Relaxed crystal structures

BiFeO3 (Pnma), relaxed in HSE06:
{"group": "Pnma", "cell": {"a": 5.652, "b": 7.778, "c": 5.415}, "sites": [["Bi", "4c", 0.0496, 0.25, 0.4915], ["Fe", "4a", 0, 0, 0], ["O", "4c", 0.4714, 0.25, 0.5969], ["O", "8d", 0.1985, 0.5462, 0.6942]]}

TlFeO3 (Pnma), relaxed in HSE06:
{"group": "Pnma", "cell": {"a": 5.442, "b": 7.82, "c": 5.309}, "sites": [["Tl", "4c", 0.0497, 0.25, 0.4832], ["Fe", "4a", 0, 0, 0], ["O", "4c", 0.443, 0.25, 0.6145], ["O", "8d", 0.1977, 0.5621, 0.6948]]}

HoVO3 (Pnma), relaxed in HSE06:
{"group": "Pnma", "cell": {"a": 5.645, "b": 7.502, "c": 5.234}, "sites": [["Ho", "4c", 0.0713, 0.25, 0.4795], ["V", "4a", 0, 0, 0], ["O", "4c", 0.4552, 0.25, 0.616], ["O", "8d", 0.1888, 0.5579, 0.6949]]}

NdCrO3 (Pnma), relaxed in HSE06:
{"group": "Pnma", "cell": {"a": 5.51, "b": 7.69, "c": 5.406}, "sites": [["Nd", "4c", 0.0471, 0.25, 0.4891], ["Cr", "4a", 0, 0, 0], ["O", "4c", 0.4806, 0.25, 0.5805], ["O", "8d", 0.2108, 0.543, 0.71]]}

TbFeO3 (Pnma), relaxed in HSE06:
{"group": "Pnma", "cell": {"a": 5.594, "b": 7.624, "c": 5.292}, "sites": [["Tb", "4c", 0.0674, 0.25, 0.4814], ["Fe", "4a", 0, 0, 0], ["O", "4c", 0.462, 0.25, 0.6088], ["O", "8d", 0.1969, 0.5563, 0.6951]]}

NdFeO3 (Pnma), relaxed in HSE06:
{"group": "Pnma", "cell": {"a": 5.616, "b": 7.761, "c": 5.439}, "sites": [["Nd", "4c", 0.0542, 0.25, 0.4867], ["Fe", "4a", 0, 0, 0], ["O", "4c", 0.4749, 0.25, 0.5884], ["O", "8d", 0.2057, 0.5471, 0.7058]]}

TbCrO3 (Pnma), relaxed in HSE06:
{"group": "Pnma", "cell": {"a": 5.517, "b": 7.548, "c": 5.254}, "sites": [["Tb", "4c", 0.0648, 0.25, 0.4827], ["Cr", "4a", 0, 0, 0], ["O", "4c", 0.4669, 0.25, 0.6021], ["O", "8d", 0.2004, 0.5528, 0.6967]]}
